Relaxed structures from a DFT study of C2 adsorbed on Ru(10-11)

They can include metastable forms and reference structures, such as a clean host or a free molecule. Learned potentials proposed many of the starting structures, and made any amorphous part.

A slab (C2Ru56), relaxed in rev-vdW-DF2 with the first 28 atoms held:
58
Lattice="9.7555 0 0 -4.8777 9.4871 0 0 0 20" pbc="T T F"
Ru 3.493 0 6
Ru 8.371 1.355 6
Ru 3.493 2.711 6
Ru -1.385 4.066 6
Ru 3.493 5.421 6
Ru -1.385 6.777 6
Ru 3.493 8.132 6
Ru 0.866 0 6.343
Ru 5.743 1.355 6.343
Ru 0.866 2.711 6.343
Ru 5.744 4.066 6.343
Ru 0.866 5.421 6.343
Ru 5.744 6.777 6.343
Ru 0.866 8.132 6.343
Ru 7.241 0 8.058
Ru 2.363 1.355 8.058
Ru 7.241 2.711 8.058
Ru 2.363 4.066 8.058
Ru -2.515 5.421 8.058
Ru 2.363 6.777 8.058
Ru -2.515 8.132 8.058
Ru 4.614 0 8.401
Ru -0.264 1.355 8.401
Ru 4.614 2.711 8.401
Ru -0.264 4.066 8.401
Ru 4.614 5.421 8.401
Ru -0.264 6.777 8.401
Ru 4.614 8.132 8.401
Ru 1.215 0.02 10.146
Ru 6.113 1.354 10.141
Ru 6.116 4.069 10.137
Ru 6.11 6.79 10.142
Ru 1.21 8.122 10.147
Ru 1.216 2.722 10.151
Ru 1.211 5.421 10.153
Ru 8.35 0.001 10.483
Ru 3.459 1.355 10.469
Ru 8.339 2.722 10.508
Ru 3.459 4.073 10.462
Ru -1.421 5.417 10.511
Ru 3.458 6.788 10.469
Ru -1.407 8.14 10.486
Ru 5.016 8.169 12.126
Ru 0.14 9.464 12.121
Ru 0.144 1.385 12.152
Ru 5.007 2.551 12.168
Ru 0.096 4.067 12.167
Ru 5 5.596 12.169
Ru 0.141 6.76 12.153
Ru 2.341 0.029 12.423
Ru 7.257 1.287 12.434
Ru -2.503 6.857 12.435
Ru 2.341 8.114 12.424
Ru 2.357 2.729 12.501
Ru 7.166 4.073 12.53
Ru 2.353 5.417 12.491
C 3.88 4.067 13.283
C 5.267 4.074 13.497

A slab (C2Ru56), relaxed in rev-vdW-DF2 with the first 28 atoms held:
58
Lattice="9.7555 0 0 -4.8777 9.4871 0 0 0 20" pbc="T T F"
Ru 3.493 0 6
Ru 8.371 1.355 6
Ru 3.493 2.711 6
Ru -1.385 4.066 6
Ru 3.493 5.421 6
Ru -1.385 6.777 6
Ru 3.493 8.132 6
Ru 0.866 0 6.343
Ru 5.743 1.355 6.343
Ru 0.866 2.711 6.343
Ru 5.744 4.066 6.343
Ru 0.866 5.421 6.343
Ru 5.744 6.777 6.343
Ru 0.866 8.132 6.343
Ru 7.241 0 8.058
Ru 2.363 1.355 8.058
Ru 7.241 2.711 8.058
Ru 2.363 4.066 8.058
Ru -2.515 5.421 8.058
Ru 2.363 6.777 8.058
Ru -2.515 8.132 8.058
Ru 4.614 0 8.401
Ru -0.264 1.355 8.401
Ru 4.614 2.711 8.401
Ru -0.264 4.066 8.401
Ru 4.614 5.421 8.401
Ru -0.264 6.777 8.401
Ru 4.614 8.132 8.401
Ru 6.119 1.359 10.129
Ru 6.114 6.788 10.128
Ru 1.221 8.138 10.149
Ru 1.223 0.005 10.152
Ru 1.228 2.715 10.159
Ru 6.102 4.071 10.162
Ru 1.229 5.429 10.164
Ru 3.486 1.369 10.494
Ru -1.395 2.712 10.476
Ru 3.463 4.068 10.473
Ru -1.393 5.432 10.476
Ru 3.485 6.772 10.493
Ru -1.405 8.15 10.479
Ru 3.473 9.48 10.48
Ru 5.011 0.006 12.145
Ru 0.122 1.345 12.138
Ru 0.095 4.073 12.14
Ru 0.116 6.796 12.14
Ru 5.008 8.14 12.142
Ru 5.042 2.732 12.205
Ru 5.051 5.41 12.204
Ru 7.219 1.359 12.429
Ru 7.283 4.07 12.43
Ru -2.538 6.787 12.429
Ru 2.334 8.158 12.421
Ru -2.539 9.464 12.427
Ru 2.31 2.602 12.508
Ru 2.316 5.538 12.509
C 3.959 4.083 13.321
C 2.688 4.062 13.821

A slab (C2Ru56), relaxed in rev-vdW-DF2 with the first 28 atoms held:
58
Lattice="9.7555 0 0 -4.8777 9.4871 0 0 0 20" pbc="T T F"
Ru 3.493 0 6
Ru 8.371 1.355 6
Ru 3.493 2.711 6
Ru -1.385 4.066 6
Ru 3.493 5.421 6
Ru -1.385 6.777 6
Ru 3.493 8.132 6
Ru 0.866 0 6.343
Ru 5.743 1.355 6.343
Ru 0.866 2.711 6.343
Ru 5.744 4.066 6.343
Ru 0.866 5.421 6.343
Ru 5.744 6.777 6.343
Ru 0.866 8.132 6.343
Ru 7.241 0 8.058
Ru 2.363 1.355 8.058
Ru 7.241 2.711 8.058
Ru 2.363 4.066 8.058
Ru -2.515 5.421 8.058
Ru 2.363 6.777 8.058
Ru -2.515 8.132 8.058
Ru 4.614 0 8.401
Ru -0.264 1.355 8.401
Ru 4.614 2.711 8.401
Ru -0.264 4.066 8.401
Ru 4.614 5.421 8.401
Ru -0.264 6.777 8.401
Ru 4.614 8.132 8.401
Ru 1.217 0.007 10.148
Ru 6.088 1.371 10.15
Ru 1.216 2.705 10.126
Ru 6.132 6.8 10.11
Ru 6.107 4.079 10.168
Ru 1.245 5.416 10.156
Ru 1.217 8.128 10.156
Ru 3.472 1.368 10.499
Ru 8.34 2.715 10.476
Ru 3.468 4.062 10.481
Ru -1.387 5.436 10.474
Ru 3.488 6.766 10.499
Ru -1.395 8.145 10.482
Ru 3.457 9.478 10.475
Ru 0.068 1.332 12.137
Ru 0.117 4.066 12.127
Ru 0.168 6.758 12.143
Ru 5.009 8.144 12.123
Ru 5.099 5.505 12.196
Ru 0.13 9.475 12.151
Ru 4.972 2.76 12.253
Ru 7.187 1.368 12.42
Ru 7.296 4.06 12.442
Ru -2.486 6.809 12.426
Ru 2.341 8.139 12.425
Ru -2.546 9.461 12.419
Ru 2.25 2.547 12.49
Ru 2.385 5.416 12.52
C 4.237 4.56 13.606
C 3.299 3.623 13.671
